Relaxed surfaces of TaVO5 (P4/n)

Miller indices refer to the conventional cell with roughly a = 6.6 Å, c = 4.1 Å. A slab's termination, or an adsorbate's site, needn't be the most stable one. Unless it was free, the lattice is the bulk crystal's, which may come from another functional.

A (001) slab with H added as an adsorbate (1 H, 20 O, 4 Ta and 4 V atoms, net moment 1 μB), relaxed in r2SCAN+U with the first 8 atoms held:
29
Lattice="6.7501 0 0 0 6.7501 0 0 0 24.8262" pbc="T T F"
O 1.684 1.689 6.003
Ta 1.687 1.687 7.71
O 3.683 1.668 8.04
O 6.441 1.705 8.044
O 1.704 3.684 8.041
O 1.671 6.441 8.038
V 5.061 1.69 9.013
V 1.687 5.063 9.01
O 5.073 0.218 9.946
O 5.048 3.164 9.942
O 0.212 5.046 9.941
O 3.161 5.085 9.941
O 1.688 1.688 10.047
Ta 5.061 5.066 10.458
Ta 1.688 1.69 11.812
O 5.061 5.063 12.246
O 3.605 1.68 12.301
O 6.522 1.701 12.301
O 1.704 3.607 12.29
O 1.673 6.524 12.293
V 5.063 1.69 13.248
V 1.688 5.064 13.243
O 5.074 0.277 14.24
O 5.05 3.1 14.244
O 0.271 5.05 14.234
O 3.103 5.078 14.238
Ta 5.062 5.064 14.427
O 5.065 5.066 16.282
H 5.091 5.077 17.232

A (001) slab with H added as an adsorbate (1 H, 20 O, 4 Ta and 4 V atoms, net moment 1 μB), relaxed in r2SCAN+U with the first 8 atoms held:
29
Lattice="6.7501 0 0 0 6.7501 0 0 0 24.8262" pbc="T T F"
O 1.684 1.689 6.003
Ta 1.687 1.687 7.71
O 3.683 1.668 8.04
O 6.441 1.705 8.044
O 1.704 3.684 8.041
O 1.671 6.441 8.038
V 5.061 1.69 9.013
V 1.687 5.063 9.01
O 5.078 0.225 9.942
O 0.222 5.034 9.945
O 3.155 5.077 9.94
O 5.049 3.131 9.991
O 1.685 1.615 10.07
Ta 5.062 5.066 10.451
Ta 1.71 1.578 11.832
O 5.056 5.136 12.218
O 1.741 3.503 12.308
O 1.676 6.377 12.295
O 3.57 1.496 12.355
O 6.612 1.561 12.422
V 5.077 1.528 13.22
V 1.692 4.95 13.261
O 0.292 4.908 14.212
O 4.992 2.908 14.329
O 3.066 5.005 14.252
O 5.105 0.198 14.535
Ta 5.051 4.797 14.6
H 5.14 0.542 15.438
O 5.085 4.901 16.314

A (001) slab with H added as an adsorbate (1 H, 20 O, 4 Ta and 4 V atoms, net moment 1 μB), relaxed in r2SCAN+U with the first 8 atoms held:
29
Lattice="6.7501 0 0 0 6.7501 0 0 0 24.8262" pbc="T T F"
O 1.684 1.689 6.003
Ta 1.687 1.687 7.71
O 3.683 1.668 8.04
O 6.441 1.705 8.044
O 1.704 3.684 8.041
O 1.671 6.441 8.038
V 5.061 1.69 9.013
V 1.687 5.063 9.01
O 5.076 0.223 9.948
O 5.045 3.16 9.943
O 0.218 5.051 9.944
O 3.154 5.08 9.948
O 1.684 1.69 10.06
Ta 5.062 5.066 10.447
Ta 1.68 1.693 11.826
O 5.066 5.062 12.229
O 3.625 1.683 12.289
O 6.486 1.697 12.289
O 1.674 3.566 12.348
O 1.686 6.567 12.352
V 5.055 1.689 13.238
V 1.673 5.067 13.269
O 5.082 0.295 14.225
O 5.029 3.081 14.227
O 0.227 5.025 14.258
O 3.128 5.098 14.257
Ta 5.045 5.064 14.435
O 5.058 5.06 16.322
H 5.83 5.031 16.891

A (001) slab (20 O, 4 Ta and 4 V atoms), relaxed in r2SCAN+U with the first 8 atoms held:
28
Lattice="6.7501 0 0 0 6.7501 0 0 0 24.8262" pbc="T T F"
O 1.684 1.689 6.003
Ta 1.687 1.687 7.71
O 3.683 1.668 8.04
O 6.441 1.705 8.044
O 1.704 3.684 8.041
O 1.671 6.441 8.038
V 5.061 1.69 9.013
V 1.687 5.063 9.01
O 0.228 5.048 9.945
O 3.143 5.082 9.95
O 5.078 0.238 9.959
O 5.043 3.145 9.954
O 1.69 1.684 10.127
Ta 5.061 5.066 10.437
Ta 1.689 1.684 11.884
O 5.064 5.064 12.193
O 3.606 1.67 12.374
O 6.521 1.703 12.374
O 1.704 3.606 12.363
O 1.671 6.512 12.362
V 5.064 1.687 13.311
V 1.689 5.059 13.307
O 5.081 0.309 14.282
O 5.048 3.065 14.282
O 0.31 5.043 14.277
O 3.069 5.077 14.275
Ta 5.064 5.062 14.608
O 5.063 5.063 16.315
